Relaxed structures from a DFT study of these cases:
- PCl3 adsorbed on dried amorphous SiO2, with strained, exposed Si and 1.4 free OH per nm²
- the reaction PCl3 → PCl2* + Cl* (opening one of the surface's Si-O bonds) on dried amorphous SiO2, with strained, exposed Si and 1.4 free OH per nm²
- the reaction O-H* + PCl3 → O-PCl2* + HCl on dried amorphous SiO2, with strained, exposed Si and 1.4 free OH per nm²

They can include metastable forms and reference structures, such as a clean host or a free molecule. Learned potentials proposed many of the starting structures, and made any amorphous part.

A slab (Cl3H8O58PSi29), relaxed in r2SCAN+rVV10 with the first 34 atoms held:
99
Lattice="12.0481 0 0 -0.1842 12.0409 0 0 0 27.5" pbc="T T F"
H 6.495 8.504 6
H 1.397 2.37 6.221
H 5.891 4.253 6.189
H 11.44 11.547 6.236
O 0.269 11.59 6.618
O 0.771 2.226 6.933
O 8.161 3.645 7.092
H 10.634 4.226 7.212
Si 6.606 3.958 7.436
Si 6.571 8.685 7.449
Si 0.771 0.764 7.654
O 7.192 10.182 7.744
H 2.94 4.14 7.884
Si 9.444 3.98 8.027
O 5.941 2.668 8.148
O 7.549 7.546 8.092
O 5.076 8.57 8.086
O 2.237 0.405 8.21
O 6.488 5.182 8.481
O 9.145 0.083 8.704
O 11.695 0.874 8.784
O 9.067 5.368 8.81
O 3.884 10.753 8.875
O 9.703 2.679 8.951
Si 7.654 6.183 8.968
Si 7.948 10.878 9
Si 3.326 0.06 9.346
Si 10.2 1.178 9.301
Si 4.285 9.267 9.312
O 8.806 9.659 9.647
O 2.968 8.441 9.835
O 6.863 11.426 10.101
O 5.329 9.28 10.562
O 2.308 11.819 10.685
Si 2.978 4.297 9.354
O 3.076 5.889 9.518
Si 5.341 2.507 9.637
O 4.485 1.142 9.653
O 4.33 3.696 10.007
O 1.741 3.655 10.208
O 7.399 6.398 10.555
Si 2.862 7.041 10.6
O 6.584 2.659 10.66
O 10.478 1.079 10.868
O 1.398 6.792 11.257
Si 9.107 9.526 11.28
O 9.176 3.249 11.523
Si 7.746 2.513 11.749
O 4.088 7.128 11.668
O 10.521 10.169 11.734
Si 7.073 11.625 11.68
O 8.127 0.936 11.822
Si 1.366 3.326 11.763
O 9.014 7.994 11.787
Si 10.456 2.3 11.918
O 11.81 3.163 11.887
Si 7.739 7.005 12.02
Si 5.05 8.421 11.955
O 7.949 10.335 12.085
Si 2.031 0.297 12.161
O 2.094 1.939 12.22
O 6.449 7.861 12.517
O 0.315 11.916 12.498
O 5.799 11.942 12.643
O 1.768 4.637 12.683
Si 1.193 6.182 12.747
O 4.317 9.395 13.008
Si 11.337 10.764 13.012
O 7.269 2.944 13.203
O 8.064 5.891 13.154
O 10.198 1.606 13.335
O 11.735 6.133 13.343
O 2.826 11.645 13.257
O 0.222 9.56 13.567
O 1.943 7.322 13.661
Cl 4.787 4.68 13.886
Si 3.617 10.443 14.022
Si 9.341 0.525 14.24
O 10.27 11.34 14.151
Si 6.267 0.089 14.278
O 7.703 11.729 14.3
Si 1.207 8.586 14.415
Si 7.557 2.639 14.771
Si 8.265 5.696 14.774
Si 11.408 6.358 14.946
O 2.479 9.561 14.867
O 4.858 11.183 14.861
O 6.27 1.578 15.002
O 9.804 6.151 15.108
O 8.84 1.735 15.277
O 7.869 4.163 15.288
P 3.364 4.758 15.373
O 0.113 7.776 15.37
Cl 2.874 2.772 15.552
O 7.337 6.721 15.607
O 0.104 5.238 15.861
H 6.484 6.398 15.91
H 11.698 4.402 15.984
Cl 4.622 4.978 17.017

A slab (Cl3H8O58PSi29), relaxed in r2SCAN+rVV10 with the first 34 atoms held:
99
Lattice="12.0481 0 0 -0.1842 12.0409 0 0 0 27.5" pbc="T T F"
H 6.495 8.504 6
H 1.397 2.37 6.221
H 5.891 4.253 6.189
H 11.44 11.547 6.236
O 0.269 11.59 6.618
O 0.771 2.226 6.933
O 8.161 3.645 7.092
H 10.634 4.226 7.212
Si 6.606 3.958 7.436
Si 6.571 8.685 7.449
Si 0.771 0.764 7.654
O 7.192 10.182 7.744
H 2.94 4.14 7.884
Si 9.444 3.98 8.027
O 5.941 2.668 8.148
O 7.549 7.546 8.092
O 5.076 8.57 8.086
O 2.237 0.405 8.21
O 6.488 5.182 8.481
O 9.145 0.083 8.704
O 11.695 0.874 8.784
O 9.067 5.368 8.81
O 3.884 10.753 8.875
O 9.703 2.679 8.951
Si 7.654 6.183 8.968
Si 7.948 10.878 9
Si 3.326 0.06 9.346
Si 10.2 1.178 9.301
Si 4.285 9.267 9.312
O 8.806 9.659 9.647
O 2.968 8.441 9.835
O 6.863 11.426 10.101
O 5.329 9.28 10.562
O 2.308 11.819 10.685
Si 2.973 4.293 9.355
O 3.063 5.885 9.525
Si 5.34 2.509 9.637
O 4.484 1.143 9.652
O 4.33 3.699 10.005
O 1.74 3.637 10.203
O 7.394 6.4 10.554
Si 2.858 7.043 10.603
O 6.582 2.661 10.661
O 10.471 1.072 10.868
O 1.398 6.812 11.27
Si 9.109 9.529 11.278
O 9.175 3.245 11.528
O 4.095 7.125 11.664
O 10.522 10.168 11.736
Si 7.071 11.626 11.68
O 8.12 0.938 11.827
Si 7.742 2.515 11.753
Si 1.363 3.322 11.763
O 9.014 7.997 11.785
Si 10.454 2.293 11.92
O 11.807 3.152 11.88
Si 7.743 7.004 12.014
Si 5.053 8.42 11.955
O 7.949 10.337 12.085
Si 2.032 0.296 12.162
O 2.093 1.936 12.226
O 6.455 7.863 12.527
O 0.317 11.91 12.502
O 5.797 11.94 12.645
O 1.761 4.638 12.665
Si 1.193 6.178 12.753
O 4.325 9.391 13.014
Si 11.341 10.757 13.016
O 7.263 2.949 13.205
O 8.076 5.898 13.15
O 10.195 1.587 13.33
O 2.83 11.641 13.254
O 11.735 6.138 13.35
O 0.225 9.551 13.565
O 1.946 7.308 13.677
Cl 4.691 4.917 13.949
Si 3.617 10.441 14.023
Si 9.343 0.516 14.244
O 10.268 11.325 14.157
Si 6.266 0.091 14.278
O 7.699 11.719 14.31
Si 1.209 8.578 14.419
Si 7.571 2.64 14.769
Si 8.272 5.688 14.77
O 2.481 9.559 14.867
O 4.862 11.179 14.864
O 6.269 1.585 15.001
Si 11.408 6.348 14.956
O 9.798 6.18 15.109
O 8.838 1.725 15.276
O 7.879 4.163 15.286
O 0.116 7.778 15.383
H 7.225 7.544 15.458
Cl 2.853 2.912 15.564
O 7.225 6.597 15.609
P 4.371 4.265 15.861
O -0.014 5.164 15.862
H 0.896 5.25 16.162
Cl 3.279 5.865 16.626

A slab (Cl3H8O58PSi29), relaxed in r2SCAN+rVV10 with the first 34 atoms held:
99
Lattice="12.0481 0 0 -0.1842 12.0409 0 0 0 27.5" pbc="T T F"
H 6.495 8.504 6
H 1.397 2.37 6.221
H 5.891 4.253 6.189
H 11.44 11.547 6.236
O 0.269 11.59 6.618
O 0.771 2.226 6.933
O 8.161 3.645 7.092
H 10.634 4.226 7.212
Si 6.606 3.958 7.436
Si 6.571 8.685 7.449
Si 0.771 0.764 7.654
O 7.192 10.182 7.744
H 2.94 4.14 7.884
Si 9.444 3.98 8.027
O 5.941 2.668 8.148
O 7.549 7.546 8.092
O 5.076 8.57 8.086
O 2.237 0.405 8.21
O 6.488 5.182 8.481
O 9.145 0.083 8.704
O 11.695 0.874 8.784
O 9.067 5.368 8.81
O 3.884 10.753 8.875
O 9.703 2.679 8.951
Si 7.654 6.183 8.968
Si 7.948 10.878 9
Si 3.326 0.06 9.346
Si 10.2 1.178 9.301
Si 4.285 9.267 9.312
O 8.806 9.659 9.647
O 2.968 8.441 9.835
O 6.863 11.426 10.101
O 5.329 9.28 10.562
O 2.308 11.819 10.685
Si 3 4.281 9.363
O 3.074 5.875 9.532
Si 5.357 2.492 9.631
O 4.485 1.139 9.655
O 4.363 3.693 10.017
O 1.773 3.613 10.213
O 7.381 6.414 10.547
O 6.669 2.585 10.565
Si 2.866 7.038 10.606
O 10.412 1.049 10.879
Si 9.154 9.51 11.248
O 1.415 6.791 11.288
O 10.631 10.068 11.569
O 9.19 3.199 11.681
O 4.103 7.118 11.664
Si 7.104 11.608 11.69
Si 7.716 2.526 11.772
Si 1.376 3.292 11.765
O 9.02 7.989 11.775
O 11.821 3.103 11.865
O 8.083 0.952 11.988
Si 10.479 2.221 11.994
Si 7.731 7.027 12.002
Si 5.044 8.425 11.953
O 8.053 10.37 12.079
Si 2.035 0.276 12.164
O 2.105 1.913 12.251
O 6.454 7.894 12.521
O 0.323 11.872 12.457
O 1.773 4.602 12.68
O 5.824 11.808 12.671
Si 1.205 6.141 12.764
Si 11.352 10.682 12.891
O 4.286 9.366 13.018
O 7.005 3.102 13.077
O 8.042 5.907 13.126
O 11.731 6.097 13.335
O 2.82 11.624 13.269
O 10.382 1.486 13.412
O 0.255 9.502 13.484
O 1.946 7.257 13.715
O 10.17 11.164 13.921
Si 3.6 10.418 14.035
Si 6.266 0.036 14.298
Si 9.36 0.493 14.304
Si 1.194 8.55 14.398
O 7.693 11.689 14.466
Si 7.366 2.735 14.618
Si 8.22 5.729 14.742
O 6.165 1.584 14.884
Si 11.385 6.335 14.928
O 2.453 9.537 14.877
O 4.84 11.142 14.888
O 8.703 1.919 14.989
O 9.783 6.078 15.099
O 7.639 4.248 15.221
O 0.054 7.779 15.344
H 6.444 6.817 15.549
O 7.402 6.856 15.571
H 11.758 4.383 15.928
O 0.105 5.255 15.87
Cl 0.362 0.135 16.277
P 10.405 0.022 16.424
Cl 9.852 10.192 17.014
Cl 9.974 1.155 18.031

A slab (Cl3H8O58PSi29), relaxed in r2SCAN+rVV10 with the first 34 atoms held:
99
Lattice="12.0481 0 0 -0.1842 12.0409 0 0 0 27.5" pbc="T T F"
H 6.495 8.504 6
H 1.397 2.37 6.221
H 5.891 4.253 6.189
H 11.44 11.547 6.236
O 0.269 11.59 6.618
O 0.771 2.226 6.933
O 8.161 3.645 7.092
H 10.634 4.226 7.212
Si 6.606 3.958 7.436
Si 6.571 8.685 7.449
Si 0.771 0.764 7.654
O 7.192 10.182 7.744
H 2.94 4.14 7.884
Si 9.444 3.98 8.027
O 5.941 2.668 8.148
O 7.549 7.546 8.092
O 5.076 8.57 8.086
O 2.237 0.405 8.21
O 6.488 5.182 8.481
O 9.145 0.083 8.704
O 11.695 0.874 8.784
O 9.067 5.368 8.81
O 3.884 10.753 8.875
O 9.703 2.679 8.951
Si 7.654 6.183 8.968
Si 7.948 10.878 9
Si 3.326 0.06 9.346
Si 10.2 1.178 9.301
Si 4.285 9.267 9.312
O 8.806 9.659 9.647
O 2.968 8.441 9.835
O 6.863 11.426 10.101
O 5.329 9.28 10.562
O 2.308 11.819 10.685
Si 3.001 4.282 9.363
O 3.076 5.876 9.534
Si 5.358 2.492 9.631
O 4.485 1.139 9.655
O 4.365 3.693 10.016
O 1.774 3.614 10.214
O 7.373 6.418 10.544
O 6.669 2.582 10.569
Si 2.869 7.038 10.608
O 10.408 1.046 10.879
Si 9.157 9.512 11.246
O 1.419 6.79 11.292
O 10.633 10.07 11.57
O 9.188 3.198 11.683
O 4.11 7.119 11.663
Si 7.103 11.608 11.69
Si 7.713 2.527 11.778
Si 1.375 3.291 11.766
O 9.022 7.991 11.772
O 11.82 3.1 11.859
O 8.081 0.951 11.996
Si 10.478 2.219 11.992
Si 7.731 7.03 11.994
Si 5.046 8.426 11.956
O 8.056 10.372 12.08
Si 2.036 0.275 12.165
O 2.103 1.912 12.252
O 6.465 7.91 12.524
O 0.324 11.87 12.458
O 1.767 4.6 12.683
O 5.828 11.803 12.676
Si 1.201 6.14 12.768
Si 11.354 10.681 12.894
O 4.288 9.367 13.019
O 7.005 3.107 13.083
O 8.046 5.913 13.116
O 11.725 6.099 13.334
O 2.823 11.624 13.272
O 10.384 1.478 13.407
O 0.253 9.5 13.486
O 1.941 7.256 13.718
O 10.171 11.157 13.928
Si 3.599 10.416 14.039
Si 6.269 0.033 14.303
Si 9.362 0.487 14.301
Si 1.192 8.547 14.402
O 7.696 11.675 14.477
Si 7.37 2.735 14.623
Si 8.191 5.726 14.734
O 6.17 1.581 14.886
Si 11.365 6.341 14.925
O 2.449 9.538 14.877
O 4.843 11.138 14.892
O 8.703 1.908 14.982
O 9.755 6.118 15.087
O 7.67 4.239 15.228
H 7.215 7.66 15.29
O 0.046 7.779 15.344
O 7.219 6.736 15.546
H 11.693 4.39 15.941
O 0.06 5.252 15.874
Cl 0.453 0.372 16.124
P 10.521 0.139 16.401
Cl 10.143 10.314 17.097
Cl 10.111 1.313 17.983

A slab (Cl3H8O58PSi29), relaxed in r2SCAN+rVV10 with the first 34 atoms held:
99
Lattice="12.0481 0 0 -0.1842 12.0409 0 0 0 27.5" pbc="T T F"
H 6.495 8.504 6
H 1.397 2.37 6.221
H 5.891 4.253 6.189
H 11.44 11.547 6.236
O 0.269 11.59 6.618
O 0.771 2.226 6.933
O 8.161 3.645 7.092
H 10.634 4.226 7.212
Si 6.606 3.958 7.436
Si 6.571 8.685 7.449
Si 0.771 0.764 7.654
O 7.192 10.182 7.744
H 2.94 4.14 7.884
Si 9.444 3.98 8.027
O 5.941 2.668 8.148
O 7.549 7.546 8.092
O 5.076 8.57 8.086
O 2.237 0.405 8.21
O 6.488 5.182 8.481
O 9.145 0.083 8.704
O 11.695 0.874 8.784
O 9.067 5.368 8.81
O 3.884 10.753 8.875
O 9.703 2.679 8.951
Si 7.654 6.183 8.968
Si 7.948 10.878 9
Si 3.326 0.06 9.346
Si 10.2 1.178 9.301
Si 4.285 9.267 9.312
O 8.806 9.659 9.647
O 2.968 8.441 9.835
O 6.863 11.426 10.101
O 5.329 9.28 10.562
O 2.308 11.819 10.685
Si 2.976 4.292 9.354
O 3.056 5.884 9.526
Si 5.34 2.508 9.636
O 4.482 1.145 9.653
O 4.333 3.701 10.006
O 1.743 3.631 10.2
O 7.397 6.398 10.554
Si 2.857 7.043 10.604
O 6.587 2.653 10.655
O 10.471 1.075 10.869
O 1.397 6.807 11.276
Si 9.109 9.523 11.279
O 9.174 3.245 11.532
O 4.09 7.126 11.664
O 10.525 10.162 11.732
Si 7.073 11.623 11.681
O 8.121 0.937 11.84
Si 7.74 2.515 11.754
Si 1.368 3.317 11.758
O 9.014 7.992 11.785
Si 10.456 2.296 11.919
O 11.81 3.158 11.881
Si 7.74 7.003 12.019
Si 5.051 8.419 11.954
O 7.952 10.335 12.084
Si 2.032 0.291 12.163
O 2.092 1.933 12.233
O 6.449 7.858 12.52
O 0.318 11.904 12.5
O 5.798 11.93 12.645
O 1.778 4.629 12.665
Si 1.201 6.169 12.757
O 4.316 9.388 13.01
Si 11.339 10.753 13.014
O 8.064 5.885 13.15
O 7.244 2.96 13.197
O 10.21 1.597 13.336
O 2.832 11.641 13.255
O 11.748 6.113 13.364
O 0.225 9.544 13.562
O 1.954 7.299 13.686
Cl 4.82 4.882 13.988
Si 3.618 10.439 14.023
O 10.268 11.332 14.148
Si 9.339 0.521 14.235
Si 6.269 0.08 14.279
O 7.704 11.72 14.308
Si 1.211 8.577 14.42
Si 7.546 2.646 14.763
Si 8.269 5.702 14.773
O 2.475 9.563 14.865
O 4.861 11.173 14.864
O 6.266 1.573 14.993
Si 11.414 6.35 14.963
O 9.813 6.129 15.112
O 8.831 1.742 15.259
O 7.858 4.17 15.284
O 0.115 7.774 15.377
P 3.465 5.068 15.528
O 7.396 6.767 15.608
H 6.442 6.658 15.671
O 0.102 5.248 15.904
H 11.677 4.428 16.06
Cl 4.108 6.861 16.357
Cl 4.262 3.741 16.88

A slab (H8O58Si29), relaxed in r2SCAN+rVV10 with the first 34 atoms held:
95
Lattice="12.0481 0 0 -0.1842 12.0409 0 0 0 27.5" pbc="T T F"
H 6.495 8.504 6
H 1.397 2.37 6.221
H 5.891 4.253 6.189
H 11.44 11.547 6.235
O 0.269 11.591 6.618
O 0.771 2.226 6.933
O 8.161 3.645 7.092
H 10.633 4.226 7.212
Si 6.606 3.958 7.436
Si 6.571 8.685 7.449
Si 0.771 0.764 7.654
O 7.192 10.182 7.743
H 2.94 4.14 7.884
Si 9.444 3.98 8.027
O 5.941 2.668 8.148
O 7.549 7.546 8.092
O 5.076 8.57 8.086
O 2.237 0.405 8.21
O 6.488 5.182 8.481
O 9.145 0.083 8.704
O 11.695 0.874 8.784
O 9.067 5.368 8.81
O 3.884 10.753 8.875
O 9.703 2.679 8.951
Si 7.654 6.183 8.968
Si 7.948 10.878 9
Si 3.326 0.06 9.347
Si 10.2 1.178 9.301
Si 4.285 9.267 9.312
O 8.806 9.659 9.647
O 2.968 8.441 9.835
O 6.863 11.426 10.101
O 5.329 9.28 10.562
O 2.308 11.819 10.685
Si 2.978 4.294 9.355
O 3.065 5.887 9.522
Si 5.341 2.507 9.635
O 4.484 1.143 9.652
O 4.335 3.699 10.005
O 1.746 3.638 10.205
O 7.398 6.4 10.554
Si 2.862 7.041 10.605
O 6.591 2.648 10.65
O 10.465 1.076 10.87
O 1.407 6.796 11.279
Si 9.113 9.527 11.276
O 9.173 3.246 11.541
O 4.096 7.122 11.666
O 10.531 10.164 11.725
Si 7.072 11.623 11.681
Si 7.737 2.519 11.758
Si 1.374 3.32 11.764
O 9.018 7.996 11.782
O 8.115 0.94 11.858
Si 10.459 2.297 11.921
O 11.814 3.156 11.883
Si 7.738 7.014 12.013
Si 5.049 8.42 11.955
O 7.961 10.342 12.084
Si 2.032 0.291 12.163
O 2.096 1.931 12.23
O 6.455 7.873 12.513
O 0.315 11.91 12.498
O 5.795 11.923 12.644
O 1.79 4.624 12.677
Si 1.212 6.162 12.765
O 4.308 9.389 13.007
Si 11.34 10.755 13.009
O 8.069 5.9 13.146
O 7.229 2.976 13.197
O 10.214 1.595 13.336
O 2.825 11.636 13.258
O 11.747 6.103 13.352
O 0.224 9.551 13.564
O 1.945 7.303 13.689
Si 3.61 10.432 14.025
O 10.261 11.328 14.141
Si 9.334 0.517 14.225
Si 6.263 0.073 14.278
O 7.698 11.714 14.315
Si 1.201 8.573 14.42
Si 7.54 2.639 14.756
Si 8.267 5.683 14.752
O 2.47 9.556 14.872
O 4.854 11.17 14.865
O 6.26 1.571 14.99
Si 11.419 6.335 14.951
O 9.815 6.091 15.117
O 8.826 1.739 15.25
O 7.846 4.163 15.292
O 0.089 7.774 15.367
O 7.269 6.725 15.483
O 0.138 5.251 15.885
H 11.783 4.384 15.969
H 7.057 6.586 16.406

A slab (Cl2H7O58PSi29), relaxed in r2SCAN+rVV10 with the first 34 atoms held:
97
Lattice="12.0481 0 0 -0.1842 12.0409 0 0 0 27.5" pbc="T T F"
H 6.495 8.504 6
H 1.397 2.37 6.221
H 5.891 4.253 6.189
H 11.44 11.547 6.235
O 0.269 11.591 6.618
O 0.771 2.226 6.933
O 8.161 3.645 7.092
H 10.633 4.226 7.212
Si 6.606 3.958 7.436
Si 6.571 8.685 7.449
Si 0.771 0.764 7.654
O 7.192 10.182 7.743
H 2.94 4.14 7.884
Si 9.444 3.98 8.027
O 5.941 2.668 8.148
O 7.549 7.546 8.092
O 5.076 8.57 8.086
O 2.237 0.405 8.21
O 6.488 5.182 8.481
O 9.145 0.083 8.704
O 11.695 0.874 8.784
O 9.067 5.368 8.81
O 3.884 10.753 8.875
O 9.703 2.679 8.951
Si 7.654 6.183 8.968
Si 7.948 10.878 9
Si 3.326 0.06 9.347
Si 10.2 1.178 9.301
Si 4.285 9.267 9.312
O 8.806 9.659 9.647
O 2.968 8.441 9.835
O 6.863 11.426 10.101
O 5.329 9.28 10.562
O 2.308 11.819 10.685
Si 2.978 4.294 9.356
O 3.059 5.887 9.521
Si 5.341 2.507 9.635
O 4.483 1.144 9.652
O 4.337 3.702 10.004
O 1.749 3.637 10.21
O 6.594 2.647 10.648
O 7.391 6.405 10.55
Si 2.86 7.041 10.606
O 10.465 1.076 10.869
O 1.408 6.796 11.289
Si 9.115 9.53 11.276
O 9.174 3.245 11.544
O 4.1 7.121 11.659
O 10.531 10.165 11.727
Si 7.071 11.623 11.682
Si 7.736 2.519 11.758
Si 1.377 3.32 11.77
O 9.019 7.997 11.78
O 8.115 0.94 11.86
Si 10.461 2.296 11.923
O 11.816 3.156 11.884
Si 7.742 7.014 12.004
Si 5.051 8.417 11.954
O 7.959 10.34 12.083
Si 2.035 0.29 12.165
O 2.099 1.93 12.233
O 6.458 7.866 12.523
O 0.317 11.912 12.499
O 5.794 11.922 12.645
O 1.791 4.624 12.684
Si 1.216 6.163 12.777
O 4.318 9.38 13.016
Si 11.342 10.758 13.012
O 8.086 5.885 13.122
O 7.224 2.978 13.194
O 10.217 1.593 13.337
O 2.83 11.63 13.254
O 11.753 6.102 13.373
O 0.227 9.554 13.564
O 1.947 7.31 13.695
Si 3.616 10.431 14.028
O 10.26 11.327 14.142
Si 9.333 0.517 14.226
Si 6.263 0.074 14.28
O 7.697 11.712 14.315
Si 1.206 8.582 14.425
Cl 4.878 5.457 14.551
Si 8.294 5.665 14.723
Si 7.535 2.641 14.753
O 2.475 9.56 14.875
O 4.859 11.169 14.866
O 6.258 1.573 14.986
Si 11.416 6.357 14.967
O 9.796 6.157 15.114
O 8.822 1.741 15.245
O 7.881 4.168 15.272
O 0.094 7.789 15.376
O 7.292 6.719 15.494
O 0.094 5.268 15.919
P 5.742 6.836 15.861
H 11.723 4.414 16.035
Cl 5.674 5.717 17.607
